Relaxed surfaces of LaTi7Rb31BaO32 (P1)

Miller indices refer to the conventional cell with roughly a = 13.4 Å, b = 13.5 Å, c = 9.9 Å, alpha = 72.1°, beta = 79.3°, gamma = 66.2°. A slab's termination, or an adsorbate's site, needn't be the most stable one. Unless it was free, the lattice is the bulk crystal's, which may come from another functional.

A (010) slab (1 Ba, 1 La, 32 O, 31 Rb and 7 Ti atoms), relaxed in r2SCAN with the first 29 atoms held:
72
Lattice="9.9087 0 0 2.5485 13.3122 0 0 0 27.9493" pbc="T T F"
O 6.701 3.495 11.748
O 7.691 10.095 11.865
O 0.674 0.757 11.997
Ti 2.279 1.637 11.958
O 1.638 7.074 12.058
Rb 10.04 4.87 12.333
Rb 11.62 11.803 12.581
O 3.52 0.533 12.74
O 5.08 7.16 12.942
O 2.271 3.168 12.965
O 3.912 10.155 13.242
Rb 9.853 8.683 13.435
Rb 8.652 2.047 13.502
Rb 8.016 12.168 13.868
Rb 6.684 5.304 13.973
Ba 6.231 9.18 13.972
Rb 4.876 2.526 14.092
Rb 2.765 5.864 14.513
Rb 4.349 12.591 14.663
O 9.354 4.837 15.086
O 10.531 11.488 15.063
O 7.974 7.468 15.231
O 6.754 0.829 15.317
Rb 1.389 2.933 15.603
Rb 2.601 9.639 15.608
O 9.599 0.636 15.943
O 10.789 7.36 16.02
O 6.274 10.831 16.084
O 4.837 4.42 16.211
Rb 4.829 2.666 8.068
Rb 6.006 9.624 8.091
Rb 11.377 10.07 8.587
Rb 10.416 3.127 8.978
O 7.484 2.312 9.103
O 8.726 9.078 9.223
O 5.82 4.754 9.276
O 7.24 11.606 9.382
Rb 10.381 6.992 9.565
Rb 8.982 0.24 9.717
O 3.781 9.222 9.694
Ti 7.21 3.875 10.03
O 8.735 4.915 9.983
O 2.794 2.102 10.244
Ti 8.435 10.571 10.24
Rb 6.87 7.185 10.461
O 10.008 11.51 10.456
Rb 5.464 0.689 10.673
Rb 5.102 11.66 11.043
Rb 3.984 4.693 11.274
La 3.487 8.375 11.787
Ti 9.231 6.386 16.051
Ti 10.551 13.026 16.069
Rb 7.58 3.259 16.814
Rb 8.941 9.823 16.817
Rb 6.034 7.321 17.29
Rb 4.862 0.804 17.394
O 8.694 5.917 17.757
O 4.083 9.689 17.839
Ti 5.654 10.656 17.809
O 10.107 12.557 17.808
O 2.73 3.067 17.912
Ti 4.28 4.08 17.913
Rb 1.169 1.023 18.352
Rb 2.456 7.702 18.355
O 5.372 12.294 18.594
O 5.644 3.212 18.734
O 6.961 9.816 18.721
O 3.995 5.651 18.824
Rb 1.054 4.829 18.955
Rb 2.464 11.43 18.965
Rb 7.985 11.941 19.818
Rb 6.601 5.347 19.906

A (010) slab (1 Ba, 1 La, 32 O, 31 Rb and 7 Ti atoms), relaxed in r2SCAN with the first 29 atoms held:
72
Lattice="9.9087 0 0 2.5485 13.3122 0 0 0 28.0439" pbc="T T F"
O 4.418 1.096 11.838
O 5.839 7.749 11.871
O 9.733 4.732 11.958
O 10.929 11.529 12.095
Rb 8.015 2.542 12.405
Rb 9.199 9.25 12.452
O 2.603 4.686 12.796
O 11.12 7.299 12.763
O 3.879 11.378 12.755
O 9.956 0.678 13.032
Rb 7.856 6.205 13.408
Rb 9.023 12.991 13.505
Rb 4.473 2.992 13.98
Rb 4.097 6.723 13.958
Rb 5.83 9.728 13.952
Rb 2.733 0.077 14.081
Rb 0.756 3.362 14.545
Rb 11.786 10.159 14.564
O 7.158 2.343 15.028
O 8.624 9.095 15.185
O 5.898 4.998 15.261
O 7.276 11.712 15.341
Rb 10.487 7.04 15.515
Rb 9.101 0.482 15.689
O 4.027 8.794 15.734
O 8.729 4.826 15.87
Ti 7.157 3.897 16.011
O 2.821 2.02 16.239
O 9.996 11.526 16.373
Rb 2.735 0.215 8.09
Rb 3.999 6.816 8.159
Rb 8.234 0.677 8.995
Rb 9.596 7.298 9.155
O 7.837 13.137 9.234
O 3.708 2.296 9.289
O 6.62 6.479 9.259
O 4.976 8.935 9.351
Rb 8.162 4.397 9.567
Rb 9.456 11.116 9.673
Ti 5.027 1.402 10.141
Ti 6.35 8.066 10.149
O 7.899 9.077 10.129
O 6.596 2.381 10.151
O 1.974 6.098 10.182
O 3.085 12.945 10.278
Rb 5.755 11.408 10.627
Rb 4.548 4.708 10.669
Rb 1.75 2.262 11.204
Rb 3.081 8.917 11.31
Ti 1.388 5.707 11.892
Ti 2.618 12.464 12.004
Ti 8.421 10.603 16.197
Rb 6.934 7.348 16.64
Rb 5.51 0.855 16.965
Rb 5.305 11.814 17.293
Rb 4.271 4.626 17.654
O 6.786 3.458 17.75
La 3.519 8.254 17.82
O 0.66 0.657 17.882
Ti 2.163 1.715 17.917
O 7.655 10.105 17.851
O 1.426 7.422 18.062
Rb 9.932 5.245 18.359
Rb 11.865 11.825 18.614
O 3.489 0.922 18.866
O 1.746 3.23 18.883
O 5.404 7.439 18.926
Rb 8.812 2.277 19.072
Rb 9.832 9.16 19.104
O 3.929 10.131 19.11
Ba 6.084 9.456 19.838
Rb 3.559 2.67 20.707

A (110) slab (1 Ba, 1 La, 32 O, 31 Rb and 7 Ti atoms), relaxed in r2SCAN with the first 30 atoms held:
72
Lattice="9.9087 0 0 -1.727 14.6105 0 0 0 26.7925" pbc="T T F"
Ti 3.239 8.949 11.199
Ti 4.154 1.533 11.253
O 1.971 10.243 11.606
O 3.001 2.895 11.661
O 2.691 7.311 11.835
O 1.689 14.508 11.803
O 4.787 9.538 11.974
O 5.72 1.945 12.106
O 8.229 6.095 12.185
Rb 1.006 4.892 12.301
Ba 0.229 12.261 12.274
Rb -0.045 8.452 12.428
Rb 0.89 1.347 12.613
O 7.818 13.42 12.648
Rb 6.288 7.685 13.343
Rb 7.344 0.302 13.61
Rb 7.374 3.814 13.561
Rb 6.507 11.191 13.595
Rb 2.949 10.356 14.434
Rb 3.793 3.114 14.486
Rb 2.746 6.66 14.621
O 5.431 5.43 14.697
Rb 2.013 14.073 14.652
O 0.272 11.492 14.843
O 4.528 12.705 14.789
O 8.006 9.316 14.87
O 8.856 2.088 15.121
O 1.094 4.255 15.135
O 0.876 8.605 15.318
O 1.793 1.353 15.369
Rb 4.427 14.595 8.084
Rb 5.603 7.332 8.324
Rb 0.67 14.192 9.003
Rb 0.537 9.978 9.108
Rb 1.531 2.957 9.205
Rb 1.517 6.739 9.174
O 4.359 1.444 9.446
O 3.452 8.754 9.4
O 9.777 0.959 9.575
O 5.443 12.812 9.586
O 6.653 5.498 9.738
O 8.723 7.756 9.724
Rb 7.466 2.807 9.821
Rb 6.344 10.231 9.796
O -0.323 4.891 9.904
O -0.838 12.034 10.005
La 7.401 13.585 10.339
Ti 8.268 6.084 10.351
Rb 4.743 5.091 11.601
Rb 3.774 12.445 11.587
Rb 8.971 6.419 15.218
Rb 8.277 13.689 15.453
Ti -0.363 9.921 15.625
Ti 0.539 2.633 15.82
Ti 5.43 5.478 16.525
Ti 4.54 12.717 16.611
O 4.176 6.748 16.997
Rb 6.346 8.681 17.018
O 7.065 6.036 17.103
O 3.307 14.002 17.1
Rb 7.236 1.275 17.214
O 4.944 3.823 17.188
O 4.024 11.056 17.229
O 6.186 13.241 17.193
O -0.58 10.228 17.418
O 0.453 2.815 17.639
Rb 2.451 8.794 17.648
Rb 3.345 1.547 17.722
Rb 1.386 12.137 17.68
Rb 2.297 4.88 17.754
Rb 8.159 4.217 18.514
Rb 7.253 11.469 18.666

A (100) slab (1 Ba, 1 La, 32 O, 31 Rb and 7 Ti atoms), relaxed in r2SCAN with the first 28 atoms held:
72
Lattice="9.9087 0 0 -4.2755 12.8739 0 0 0 27.5013" pbc="T T F"
Rb 0.879 4.462 11.98
Rb -1.327 10.744 11.964
Rb 4.484 5.652 12.115
Rb 1.854 7.917 12.138
Rb 3.851 1.4 12.155
Ti 5.285 9.506 12.238
Rb 2.232 11.9 12.219
Ba 0.229 0.715 12.412
La 7.378 3.002 12.441
Rb -1.905 7.212 12.41
O 5.905 11.009 13.143
O 5.118 8.101 13.395
O 7.818 1.022 13.591
O 7.934 4.786 13.657
O 1.689 2.319 14.055
O 2.621 5.181 14.143
O -0.163 8.758 14.148
O 0.253 11.706 14.137
Ti 2.427 3.661 15.139
Rb -0.172 6.083 15.195
Ti 0.286 10.2 15.189
Rb -2.262 12.556 15.218
Rb 3.197 7.652 15.318
Rb 3.98 11.66 15.309
Rb 5.617 1.012 15.367
Rb 5.784 5.354 15.363
Rb 6.985 8.747 15.45
Rb 9.072 2.414 15.713
Rb 1.049 10.567 7.825
O 3.569 1.341 8.267
O 0.858 4.826 8.319
O 1.317 7.966 8.271
O -1.585 11.243 8.295
Rb 0.815 2.136 8.556
Rb 3.709 4.01 8.79
Rb -1.525 8.55 8.865
Rb 6.24 1.485 9.172
Ti 1.161 6.392 9.181
Rb 3.981 8.269 9.153
Ti -1.038 12.717 9.212
Rb 8.208 4.587 9.291
Rb 5.816 11.259 9.398
O 0.507 12.287 10.09
O 2.701 6.166 10.159
O -0.23 6.592 10.371
O 1.907 0.221 10.459
O 8.948 2.414 10.85
O 6.471 9.059 10.903
O 5.604 3.318 11.031
O 3.746 9.851 11.339
O 3.993 3.161 15.905
O 1.885 9.945 16.016
O 1.325 4.033 16.581
O -0.933 10.461 16.571
O -2.006 6.547 17.128
O 0.204 0.055 17.172
O 4.988 7.157 17.541
O 7.203 0.717 17.619
Rb 3.771 4.829 18.146
Rb 1.881 1.885 18.174
Rb -0.344 8.355 18.154
Rb 1.671 11.338 18.28
Ti 8.795 0.309 18.426
Ti 6.579 6.742 18.372
Rb -0.744 4.496 18.603
Rb -2.875 10.869 18.639
O 6.375 5.106 19.172
O 9.294 1.808 19.348
O 4.301 11.59 19.293
O 7.067 8.188 19.37
Rb 6.656 2.49 19.75
Rb 4.452 8.929 19.707

A (210) slab (2 Ba, 2 La, 64 O, 62 Rb and 14 Ti atoms), relaxed in r2SCAN with the first 62 atoms held:
144
Lattice="9.9087 0 0 3.9062 24.1079 0 0 0 30.3435" pbc="T T F"
Rb 5.784 13.308 12.251
O 1.689 10.031 12.678
Rb 3.568 18.314 12.734
O 8.881 22.209 12.716
Rb 6.507 6.262 12.784
Ti 2.427 11.738 12.924
Ti 9.337 23.989 12.856
O 8.006 4.014 13.078
O 0.876 3.177 13.157
Rb 2.949 5.138 13.157
O 7.786 15.278 13.187
O 4.926 15.953 13.238
Rb 9.779 17.225 13.218
O 7.002 0.159 13.753
O 4.171 0.787 13.833
Rb 6.13 22.858 13.842
O 3.993 11.722 13.872
O 11.182 12.771 13.902
Ti 9.561 4.214 14.024
O 10.18 5.969 14.034
Rb 9.072 10.96 14.055
Ti 6.516 16.173 14.144
Rb 12.219 21.835 14.163
O 7.016 17.933 14.295
O 4.528 7.076 14.532
Rb 5.617 9.578 14.474
O 11.533 19.108 14.54
Rb 6.129 2.798 14.751
Rb 8.864 20.278 14.836
Rb 3.021 14.776 14.893
Rb 2.013 8.359 15.026
Rb 2.37 2.331 15.345
Rb 9.187 14.265 15.373
Rb 4.944 19.828 15.47
Rb 8.255 7.636 15.562
O 9.393 3.599 15.737
O 6.502 15.392 15.811
Rb 8.76 0.839 15.89
O 4.112 4.548 16.048
Rb 5.647 12.735 16.013
O 10.873 16.635 16.047
Ti 4.561 6.319 16.206
Ti 11.42 18.384 16.217
O 3.817 22.435 16.302
Rb 9.061 23.856 16.382
O 9.974 9.724 16.518
Rb 2.066 11.694 16.523
O 7.259 21.574 16.518
O 7.129 10.492 16.628
O 6.145 6.572 17.096
Rb 8.137 17.386 17.09
Rb 1.352 5.204 17.174
O 3.3 7.219 17.193
O 3.06 18.56 17.174
O 10.153 19.356 17.164
Ti 8.734 10.662 17.493
La 5.651 22.836 17.524
Rb 7.472 4.196 17.619
O 9.276 12.42 17.616
Rb 4.561 16.289 17.562
O 2.3 0.884 17.657
Rb 12.032 21.313 18.098
O 3.305 6.069 8.102
Rb 10.986 7.523 8.147
Rb 5.666 7.329 8.236
O 10.33 18.378 8.185
Rb 7.875 19.453 8.364
Rb 12.891 19.412 8.632
Rb 4.595 11.926 9.271
O 5.369 9.589 9.621
Rb 11.526 23.714 9.551
Ti 3.297 5.532 9.806
O 9.264 8.791 9.829
Ti 10.257 17.518 9.763
Rb 10.574 11.17 9.862
O 10.006 15.713 9.873
O 5.64 20.834 9.888
O 2.975 3.773 10.148
Rb 7.485 22.857 10.123
O 12.629 21.566 10.255
O 4.904 5.94 10.583
Rb 7.365 16.002 10.563
O 8.806 18.294 10.632
Rb 5.672 3.286 10.727
Rb 10.225 4.285 10.671
O 1.922 6.478 10.658
La 7.364 9.791 10.679
O 11.797 17.864 10.697
Rb 2.711 15.267 10.829
O 7.762 11.97 10.918
Ti 4.411 21.708 10.944
O 5.571 0.554 11.145
O 4.893 23.475 11.137
O 2.709 12.51 11.284
Rb 3.874 8.458 11.541
Rb 2.596 1.612 11.616
Rb 10.695 20.307 11.614
Rb 9.599 13.747 11.715
Ba 10.122 7.906 12.031
Rb 6.939 19.642 12.079
Rb 8.908 1.259 12.275
O 4.508 20.949 12.609
O 7.736 8.798 12.782
O 6.845 1.446 17.81
O 3.688 13.617 17.755
Rb 5.255 9.18 17.974
Rb 11.032 14.742 18.179
Rb 4.209 2.784 18.294
Rb 7.251 14.206 18.584
Rb 10.093 2.172 18.702
Ba 8.438 20.892 18.715
Rb 1.612 8.826 18.786
O 8.593 9.982 19.201
O 9.833 23.065 19.157
O 3.298 11.093 19.264
Ti 6.759 0.617 19.434
Ti 3.74 12.879 19.438
Rb 10.917 18.12 19.514
O 5.854 21.867 19.643
O 9.205 4.635 19.695
Rb 3.831 6.269 19.696
Rb 8.48 7.258 19.67
O 9.202 16.057 19.66
O 6.265 16.676 19.656
Rb 5.34 19.221 19.742
O 2.288 4.107 19.772
O 8.433 0.486 20.159
O 5.403 13.044 20.175
O 8.248 18.8 20.159
Rb 10.571 11.708 20.265
Rb 7.499 24.026 20.386
O 5.693 1.645 20.508
O 1.21 6.725 20.479
O 2.476 13.752 20.451
Ti 7.858 17.015 20.483
Ti 0.86 4.933 20.614
Rb 6.404 10.809 20.717
Rb 3.893 22.802 21.245
Rb 8.155 2.896 21.672
Rb 5.239 15.193 21.752
Rb 10.155 15.045 21.972
Rb 3.208 3.094 22.081
O 7.799 16.362 22.147
O 0.77 4.096 22.208
